Relaxed structures from a DFT study of Mo(C6H6) adsorbed on Si-terminated tetragonal MoSi2(112) precovered with 9.7 Si per nm²

They can include metastable forms and reference structures, such as a clean host or a free molecule. Learned potentials proposed many of the starting structures, and made any amorphous part.

A slab (C6H6Mo25Si72), relaxed in rev-vdW-DF2 with the first 48 atoms held:
109
Lattice="12.8556 0 0 -3.222 9.6417 0 0 0 27.5" pbc="T T F"
Si 3.178 3.18 6
Si 9.606 3.18 6
Si -0.039 6.394 6
Si 6.389 6.394 6
Si 3.172 9.608 6
Si 9.6 9.608 6
Si 5.609 2.397 6.673
Si 12.036 2.397 6.673
Si 2.392 5.611 6.673
Si 8.82 5.611 6.673
Si -0.825 8.825 6.673
Si 5.603 8.825 6.673
Mo 1.581 1.583 7.321
Mo 8.009 1.583 7.321
Mo 4.793 4.797 7.321
Mo 11.22 4.797 7.321
Mo 1.576 8.011 7.321
Mo 8.004 8.011 7.321
Si 3.982 0.769 7.968
Si 10.41 0.769 7.968
Si 0.765 3.983 7.968
Si 7.193 3.983 7.968
Si 3.977 7.197 7.968
Si 10.404 7.197 7.968
Si 3.196 3.199 8.641
Si 9.624 3.199 8.641
Si -0.02 6.413 8.641
Si 6.407 6.413 8.641
Si 3.191 9.627 8.641
Si 9.619 9.627 8.641
Mo 5.597 2.385 9.289
Mo 12.024 2.385 9.289
Mo 2.38 5.599 9.289
Mo 8.808 5.599 9.289
Mo -0.836 8.813 9.289
Mo 5.591 8.813 9.289
Si 1.57 1.571 9.937
Si 7.997 1.571 9.937
Si 4.781 4.785 9.937
Si 11.209 4.785 9.937
Si 1.564 7.999 9.937
Si 7.992 7.999 9.937
Si 4 0.787 10.609
Si 10.428 0.787 10.609
Si 0.784 4.001 10.609
Si 7.212 4.001 10.609
Si 3.995 7.215 10.609
Si 10.423 7.215 10.609
Mo 3.188 3.177 11.287
Mo 9.619 3.192 11.28
Mo -0.03 6.413 11.306
Mo 6.385 6.402 11.285
Mo 3.183 9.621 11.279
Mo 9.627 9.626 11.361
Si 2.401 5.583 11.912
Si 8.798 5.588 11.902
Si -0.835 8.815 11.915
Si 5.585 8.834 11.888
Si 5.588 2.384 11.956
Si 12.033 2.369 11.976
Si 8.027 1.574 12.506
Si 4.77 4.805 12.534
Si 1.619 8.007 12.522
Si 1.594 1.62 12.555
Si 11.226 4.798 12.554
Si 8.012 7.999 12.593
Mo 10.391 0.785 13.19
Mo 0.821 4.052 13.232
Mo 4.043 7.24 13.214
Mo 10.381 7.181 13.215
Mo 4.039 0.713 13.26
Mo 7.265 4.027 13.268
Si 6.424 0.054 13.816
Si 9.662 3.161 13.803
Si 6.381 6.326 13.826
Si 3.17 3.119 13.935
Si -0.102 6.428 13.857
Si 9.453 9.542 13.997
Si 6.038 8.535 14.418
Si 8.724 5.764 14.544
Si 2.19 5.895 14.489
Si -1.005 8.988 14.511
Si 7.613 1.914 14.926
Si 5.196 4.153 14.898
Si -1.227 3.926 14.993
Si 1.286 8.277 15.172
Si 1.006 2.643 15.263
Si 11.514 1.527 15.556
Si 5.293 1.913 15.56
Si 3.059 1.38 15.744
Si 4.047 6.065 15.781
Si -1.5 6.223 15.779
Si 9.458 7.59 15.821
Si 3.781 8.429 15.839
Si 9.341 0.66 15.968
Mo 0.815 0.437 16.239
Si -0.46 8.271 16.865
C 0.844 1.301 18.708
H 1.935 1.289 18.739
H 0.701 3.463 18.694
C 0.121 0.092 18.79
C 0.145 2.526 18.772
H -2.565 8.787 18.874
C 11.577 0.124 18.965
C 11.624 2.544 18.959
H 11.095 3.497 19.024
H 7.802 8.827 19.033
C 10.912 1.336 19.067
H 9.832 1.354 19.226

A slab (C6H6Mo25Si72), relaxed in rev-vdW-DF2 with the first 48 atoms held:
109
Lattice="12.8556 0 0 -3.222 9.6417 0 0 0 27.5" pbc="T T F"
Si 3.178 3.18 6
Si 9.606 3.18 6
Si -0.039 6.394 6
Si 6.389 6.394 6
Si 3.172 9.608 6
Si 9.6 9.608 6
Si 5.609 2.397 6.673
Si 12.036 2.397 6.673
Si 2.392 5.611 6.673
Si 8.82 5.611 6.673
Si -0.825 8.825 6.673
Si 5.603 8.825 6.673
Mo 1.581 1.583 7.321
Mo 8.009 1.583 7.321
Mo 4.793 4.797 7.321
Mo 11.22 4.797 7.321
Mo 1.576 8.011 7.321
Mo 8.004 8.011 7.321
Si 3.982 0.769 7.968
Si 10.41 0.769 7.968
Si 0.765 3.983 7.968
Si 7.193 3.983 7.968
Si 3.977 7.197 7.968
Si 10.404 7.197 7.968
Si 3.196 3.199 8.641
Si 9.624 3.199 8.641
Si -0.02 6.413 8.641
Si 6.407 6.413 8.641
Si 3.191 9.627 8.641
Si 9.619 9.627 8.641
Mo 5.597 2.385 9.289
Mo 12.024 2.385 9.289
Mo 2.38 5.599 9.289
Mo 8.808 5.599 9.289
Mo -0.836 8.813 9.289
Mo 5.591 8.813 9.289
Si 1.57 1.571 9.937
Si 7.997 1.571 9.937
Si 4.781 4.785 9.937
Si 11.209 4.785 9.937
Si 1.564 7.999 9.937
Si 7.992 7.999 9.937
Si 4 0.787 10.609
Si 10.428 0.787 10.609
Si 0.784 4.001 10.609
Si 7.212 4.001 10.609
Si 3.995 7.215 10.609
Si 10.423 7.215 10.609
Mo 3.169 9.631 11.234
Mo 3.181 3.177 11.274
Mo 9.598 3.2 11.257
Mo -0.036 6.404 11.317
Mo 6.41 6.39 11.266
Mo 9.626 9.588 11.32
Si 5.617 2.379 11.95
Si -0.839 8.807 11.918
Si 5.563 8.823 11.949
Si 12.03 2.372 11.992
Si 2.376 5.585 12.043
Si 8.816 5.598 11.983
Si 8.004 1.543 12.544
Si 1.615 1.552 12.541
Si 4.759 4.822 12.552
Si 11.258 4.764 12.585
Si 1.632 8.024 12.553
Si 8.018 8.002 12.554
Mo 10.421 0.82 13.133
Mo 4.013 7.243 13.137
Mo 4.018 0.787 13.165
Mo 0.831 3.942 13.238
Mo 7.253 4.055 13.284
Mo -2.369 7.212 13.377
Si 9.613 3.229 13.743
Si 3.241 3.183 13.806
Si 0.004 6.25 13.845
Si 6.321 6.386 13.783
Si 12.747 0.018 13.939
Si 3.132 9.586 13.863
Si -0.425 8.611 14.496
Si 6.662 8.518 14.703
Si 8.842 5.523 14.767
Si 7.537 1.893 14.903
Si 1.071 1.963 15.032
Si 5.23 4.162 14.969
Si 11.23 2.16 15.105
Si 5.199 1.855 15.342
Si 3.741 5.941 15.289
Si 1.526 5.072 15.439
Si 8.778 7.769 15.496
Si 11.034 5.217 15.575
Si 3.096 0.999 15.778
Si 1.293 7.431 15.783
Si 9.395 0.818 15.907
Si 3.515 8.25 15.856
Si -2.012 7.418 16.35
Mo -0.147 3.546 16.484
Si -0.206 8.636 17.144
H 2.44 2.824 18.035
H 0.681 1.013 18.064
C 0.392 2.059 18.182
C 1.388 3.083 18.165
H 11.126 1.622 18.317
C 11.888 2.402 18.354
C 11.494 3.759 18.431
C 1.005 4.433 18.386
H 1.766 5.216 18.417
H 10.44 4.024 18.512
C -0.354 4.78 18.476
H -0.642 5.829 18.559

A slab (C6H6Mo25Si72), relaxed in rev-vdW-DF2 with the first 48 atoms held:
109
Lattice="12.8556 0 0 -3.222 9.6417 0 0 0 27.5" pbc="T T F"
Si 3.178 3.18 6
Si 9.606 3.18 6
Si -0.039 6.394 6
Si 6.389 6.394 6
Si 3.172 9.608 6
Si 9.6 9.608 6
Si 5.609 2.397 6.673
Si 12.036 2.397 6.673
Si 2.392 5.611 6.673
Si 8.82 5.611 6.673
Si -0.825 8.825 6.673
Si 5.603 8.825 6.673
Mo 1.581 1.583 7.321
Mo 8.009 1.583 7.321
Mo 4.793 4.797 7.321
Mo 11.22 4.797 7.321
Mo 1.576 8.011 7.321
Mo 8.004 8.011 7.321
Si 3.982 0.769 7.968
Si 10.41 0.769 7.968
Si 0.765 3.983 7.968
Si 7.193 3.983 7.968
Si 3.977 7.197 7.968
Si 10.404 7.197 7.968
Si 3.196 3.199 8.641
Si 9.624 3.199 8.641
Si -0.02 6.413 8.641
Si 6.407 6.413 8.641
Si 3.191 9.627 8.641
Si 9.619 9.627 8.641
Mo 5.597 2.385 9.289
Mo 12.024 2.385 9.289
Mo 2.38 5.599 9.289
Mo 8.808 5.599 9.289
Mo -0.836 8.813 9.289
Mo 5.591 8.813 9.289
Si 1.57 1.571 9.937
Si 7.997 1.571 9.937
Si 4.781 4.785 9.937
Si 11.209 4.785 9.937
Si 1.564 7.999 9.937
Si 7.992 7.999 9.937
Si 4 0.787 10.609
Si 10.428 0.787 10.609
Si 0.784 4.001 10.609
Si 7.212 4.001 10.609
Si 3.995 7.215 10.609
Si 10.423 7.215 10.609
Mo 3.187 3.178 11.287
Mo 9.62 3.191 11.28
Mo -0.03 6.413 11.307
Mo 6.384 6.402 11.284
Mo 3.184 9.621 11.279
Mo 9.626 9.625 11.357
Si 2.4 5.584 11.913
Si 8.797 5.587 11.904
Si -0.834 8.816 11.913
Si 5.583 8.833 11.888
Si 5.59 2.385 11.956
Si 12.035 2.368 11.979
Si 8.027 1.573 12.51
Si 4.77 4.805 12.533
Si 1.619 8.008 12.52
Si 1.59 1.622 12.56
Si 11.227 4.798 12.552
Si 8.011 7.997 12.592
Mo 10.392 0.782 13.189
Mo 0.821 4.055 13.236
Mo 4.042 7.24 13.215
Mo 10.379 7.182 13.216
Mo 4.041 0.713 13.254
Mo 7.267 4.027 13.268
Si 6.422 0.053 13.817
Si 9.663 3.163 13.803
Si 6.381 6.326 13.825
Si 3.168 3.123 13.934
Si -0.105 6.431 13.857
Si 9.465 9.529 13.988
Si 6.036 8.534 14.42
Si 2.191 5.892 14.491
Si -0.995 8.989 14.501
Si 8.721 5.78 14.553
Si 7.621 1.907 14.932
Si 5.196 4.159 14.895
Si -1.226 3.934 14.995
Si 1.284 8.27 15.171
Si 1.014 2.676 15.304
Si 11.534 1.526 15.49
Si 5.296 1.92 15.557
Si 3.063 1.385 15.721
Si 4.041 6.062 15.794
Si -1.514 6.222 15.773
Si 9.454 7.606 15.849
Si 3.787 8.429 15.838
Si 9.357 0.654 15.976
Mo 0.825 0.44 16.218
Si -0.472 8.261 16.863
H 11.118 3.172 18.45
H 11.546 0.718 18.551
C -0.473 1.418 18.588
C -0.717 2.805 18.578
C 0.337 3.699 18.729
H 0.146 4.775 18.712
C 0.837 0.942 18.786
C 1.898 1.86 18.929
C 1.649 3.228 18.9
H 2.472 3.937 19.006
H -2.208 9.52 18.964
H 2.912 1.484 19.08

A slab (C6H6Mo25Si72), relaxed in rev-vdW-DF2 with the first 48 atoms held:
109
Lattice="12.8556 0 0 -3.222 9.6417 0 0 0 27.5" pbc="T T F"
Si 3.178 3.18 6
Si 9.606 3.18 6
Si -0.039 6.394 6
Si 6.389 6.394 6
Si 3.172 9.608 6
Si 9.6 9.608 6
Si 5.609 2.397 6.673
Si 12.036 2.397 6.673
Si 2.392 5.611 6.673
Si 8.82 5.611 6.673
Si -0.825 8.825 6.673
Si 5.603 8.825 6.673
Mo 1.581 1.583 7.321
Mo 8.009 1.583 7.321
Mo 4.793 4.797 7.321
Mo 11.22 4.797 7.321
Mo 1.576 8.011 7.321
Mo 8.004 8.011 7.321
Si 3.982 0.769 7.968
Si 10.41 0.769 7.968
Si 0.765 3.983 7.968
Si 7.193 3.983 7.968
Si 3.977 7.197 7.968
Si 10.404 7.197 7.968
Si 3.196 3.199 8.641
Si 9.624 3.199 8.641
Si -0.02 6.413 8.641
Si 6.407 6.413 8.641
Si 3.191 9.627 8.641
Si 9.619 9.627 8.641
Mo 5.597 2.385 9.289
Mo 12.024 2.385 9.289
Mo 2.38 5.599 9.289
Mo 8.808 5.599 9.289
Mo -0.836 8.813 9.289
Mo 5.591 8.813 9.289
Si 1.57 1.571 9.937
Si 7.997 1.571 9.937
Si 4.781 4.785 9.937
Si 11.209 4.785 9.937
Si 1.564 7.999 9.937
Si 7.992 7.999 9.937
Si 4 0.787 10.609
Si 10.428 0.787 10.609
Si 0.784 4.001 10.609
Si 7.212 4.001 10.609
Si 3.995 7.215 10.609
Si 10.423 7.215 10.609
Mo 9.615 3.191 11.247
Mo 3.177 3.193 11.264
Mo -0.019 6.41 11.346
Mo 6.39 6.386 11.297
Mo 3.184 9.615 11.273
Mo 9.607 9.606 11.268
Si 5.622 2.391 11.934
Si -0.843 8.839 11.896
Si 5.56 8.799 11.903
Si 12.037 2.366 11.951
Si 2.36 5.587 11.98
Si 8.824 5.609 11.963
Si 8.011 1.529 12.505
Si 1.567 1.566 12.545
Si 4.783 4.81 12.519
Si 8.041 7.988 12.549
Si 11.236 4.785 12.576
Si 1.608 8.033 12.61
Mo 10.421 0.763 13.149
Mo 4.004 0.853 13.18
Mo -2.402 7.266 13.239
Mo 0.824 3.96 13.278
Mo 7.324 3.994 13.25
Mo 3.974 7.218 13.261
Si 9.64 3.068 13.719
Si 3.226 3.196 13.787
Si 6.366 0.026 13.869
Si 6.352 6.198 13.984
Si -0.086 6.316 13.992
Si 9.508 9.528 13.952
Si 6.166 8.463 14.365
Si -0.473 8.715 14.433
Si 2.44 5.479 14.71
Si 9.036 5.478 14.68
Si 7.617 1.892 14.921
Si 0.792 1.988 14.917
Si 5.336 3.824 14.855
Si 11.161 4.314 15.1
Si 11.296 1.893 15.29
Si 5.26 1.589 15.626
Si 2.921 1.191 15.653
Si 4.485 6.071 15.679
Si 8.983 7.585 15.677
Si 1.239 7.592 15.845
Si 9.392 0.589 15.911
Si 3.528 8.284 15.872
Si -1.633 7.014 16.022
Mo 0.305 5.278 16.309
Si -0.431 8.856 16.963
H 0.298 2.297 17.522
H 2.589 3.32 17.471
C 0.434 3.353 17.758
C 1.722 3.92 17.754
H 2.867 5.745 18.025
H 11.162 3.699 18.079
C -0.698 4.146 18.097
C 1.879 5.285 18.079
C -0.534 5.502 18.48
C 0.761 6.074 18.461
H -1.392 6.098 18.795
H 0.902 7.111 18.763

A slab (C6H6Mo25Si72), relaxed in rev-vdW-DF2 with the first 48 atoms held:
109
Lattice="12.8556 0 0 -3.222 9.6417 0 0 0 27.5" pbc="T T F"
Si 3.178 3.18 6
Si 9.606 3.18 6
Si -0.039 6.394 6
Si 6.389 6.394 6
Si 3.172 9.608 6
Si 9.6 9.608 6
Si 5.609 2.397 6.673
Si 12.036 2.397 6.673
Si 2.392 5.611 6.673
Si 8.82 5.611 6.673
Si -0.825 8.825 6.673
Si 5.603 8.825 6.673
Mo 1.581 1.583 7.321
Mo 8.009 1.583 7.321
Mo 4.793 4.797 7.321
Mo 11.22 4.797 7.321
Mo 1.576 8.011 7.321
Mo 8.004 8.011 7.321
Si 3.982 0.769 7.968
Si 10.41 0.769 7.968
Si 0.765 3.983 7.968
Si 7.193 3.983 7.968
Si 3.977 7.197 7.968
Si 10.404 7.197 7.968
Si 3.196 3.199 8.641
Si 9.624 3.199 8.641
Si -0.02 6.413 8.641
Si 6.407 6.413 8.641
Si 3.191 9.627 8.641
Si 9.619 9.627 8.641
Mo 5.597 2.385 9.289
Mo 12.024 2.385 9.289
Mo 2.38 5.599 9.289
Mo 8.808 5.599 9.289
Mo -0.836 8.813 9.289
Mo 5.591 8.813 9.289
Si 1.57 1.571 9.937
Si 7.997 1.571 9.937
Si 4.781 4.785 9.937
Si 11.209 4.785 9.937
Si 1.564 7.999 9.937
Si 7.992 7.999 9.937
Si 4 0.787 10.609
Si 10.428 0.787 10.609
Si 0.784 4.001 10.609
Si 7.212 4.001 10.609
Si 3.995 7.215 10.609
Si 10.423 7.215 10.609
Mo 3.187 3.178 11.286
Mo 9.619 3.191 11.279
Mo -0.03 6.412 11.306
Mo 6.384 6.403 11.285
Mo 3.184 9.621 11.278
Mo 9.626 9.625 11.361
Si 2.399 5.582 11.913
Si 8.797 5.588 11.899
Si -0.833 8.815 11.914
Si 5.584 8.835 11.889
Si 5.588 2.384 11.955
Si 12.034 2.368 11.978
Si 8.027 1.573 12.509
Si 4.768 4.805 12.534
Si 1.618 8.006 12.522
Si 1.593 1.621 12.557
Si 11.227 4.797 12.552
Si 8.01 7.998 12.595
Mo 10.391 0.785 13.196
Mo 0.822 4.05 13.237
Mo 4.043 7.24 13.214
Mo 10.383 7.182 13.211
Mo 4.041 0.715 13.253
Mo 7.265 4.028 13.268
Si 6.423 0.053 13.815
Si 9.66 3.167 13.802
Si 6.378 6.327 13.826
Si 3.167 3.114 13.937
Si -0.102 6.426 13.857
Si 9.462 9.535 13.991
Si 6.037 8.534 14.422
Si 8.719 5.77 14.532
Si 2.192 5.893 14.49
Si -0.996 8.989 14.502
Si 7.627 1.9 14.933
Si 5.195 4.151 14.895
Si -1.226 3.936 14.99
Si 1.284 8.281 15.166
Si 1.015 2.665 15.304
Si 11.529 1.531 15.513
Si 5.298 1.909 15.554
Si 3.064 1.38 15.748
Si 4.05 6.064 15.783
Si -1.496 6.228 15.786
Si 9.458 7.585 15.816
Si 3.777 8.428 15.84
Si 9.353 0.643 15.992
Mo 0.82 0.428 16.235
Si -0.461 8.294 16.861
H 11.635 0.275 18.267
H 0.231 2.315 18.369
C 12.652 0.206 18.659
C 0.614 1.355 18.715
H 9.216 7.777 19.261
C 9.855 8.662 19.299
C 1.857 1.29 19.378
H 2.492 2.178 19.411
C 2.254 0.122 20.014
C -1.794 8.627 19.981
H 3.211 0.085 20.536
H -1.476 7.71 20.48

A slab (Mo24Si72), relaxed in rev-vdW-DF2 with the first 48 atoms held:
96
Lattice="12.8556 0 0 -3.222 9.6417 0 0 0 27.5" pbc="T T F"
Si 3.178 3.18 6
Si 9.606 3.18 6
Si -0.039 6.394 6
Si 6.389 6.394 6
Si 3.172 9.608 6
Si 9.6 9.608 6
Si 5.609 2.397 6.673
Si 12.036 2.397 6.673
Si 2.392 5.611 6.673
Si 8.82 5.611 6.673
Si -0.825 8.825 6.673
Si 5.603 8.825 6.673
Mo 1.581 1.583 7.321
Mo 8.009 1.583 7.321
Mo 4.793 4.797 7.321
Mo 11.22 4.797 7.321
Mo 1.576 8.011 7.321
Mo 8.004 8.011 7.321
Si 3.982 0.769 7.968
Si 10.41 0.769 7.968
Si 0.765 3.983 7.968
Si 7.193 3.983 7.968
Si 3.977 7.197 7.968
Si 10.404 7.197 7.968
Si 3.196 3.199 8.641
Si 9.624 3.199 8.641
Si -0.02 6.413 8.641
Si 6.407 6.413 8.641
Si 3.191 9.627 8.641
Si 9.619 9.627 8.641
Mo 5.597 2.385 9.289
Mo 12.024 2.385 9.289
Mo 2.38 5.599 9.289
Mo 8.808 5.599 9.289
Mo -0.836 8.813 9.289
Mo 5.591 8.813 9.289
Si 1.57 1.571 9.937
Si 7.997 1.571 9.937
Si 4.781 4.785 9.937
Si 11.209 4.785 9.937
Si 1.564 7.999 9.937
Si 7.992 7.999 9.937
Si 4 0.787 10.609
Si 10.428 0.787 10.609
Si 0.784 4.001 10.609
Si 7.212 4.001 10.609
Si 3.995 7.215 10.609
Si 10.423 7.215 10.609
Mo 3.195 3.183 11.278
Mo 9.614 3.195 11.287
Mo -0.036 6.417 11.33
Mo 6.407 6.387 11.267
Mo 3.167 9.622 11.267
Mo 9.612 9.6 11.298
Si -0.873 8.809 11.926
Si 5.573 8.836 11.904
Si 5.61 2.358 11.957
Si 12.039 2.386 11.981
Si 2.399 5.623 11.965
Si 8.82 5.578 11.982
Si 4.803 4.805 12.521
Si 1.606 8.036 12.54
Si 7.998 1.548 12.559
Si 1.568 1.574 12.562
Si -1.59 4.756 12.582
Si 7.994 8.008 12.556
Mo 10.397 0.805 13.117
Mo 4.032 7.27 13.144
Mo 3.958 0.785 13.204
Mo 0.915 4.008 13.217
Mo 7.27 4.002 13.256
Mo 10.402 7.225 13.366
Si 3.256 3.158 13.777
Si 9.67 3.187 13.818
Si 6.32 6.284 13.814
Si 12.72 0.027 13.906
Si -0.109 6.269 13.896
Si 3.055 9.557 13.925
Si 6.244 8.532 14.542
Si -0.531 8.643 14.53
Si 2.924 5.532 14.704
Si 8.725 5.546 14.73
Si 7.401 1.929 14.925
Si 0.821 2.158 15.009
Si 5.029 4.431 15.091
Si 11.263 2.041 15.195
Si 5.023 2.057 15.329
Si 8.474 7.79 15.424
Si 10.893 5.418 15.581
Si 3.322 7.751 15.7
Si 9.333 0.837 15.828
Si 2.919 1.127 15.788
Si 0.4 4.798 15.818
Si 1.002 7.202 15.921
Si -2.242 7.6 16.319
Si -0.383 8.74 17.133
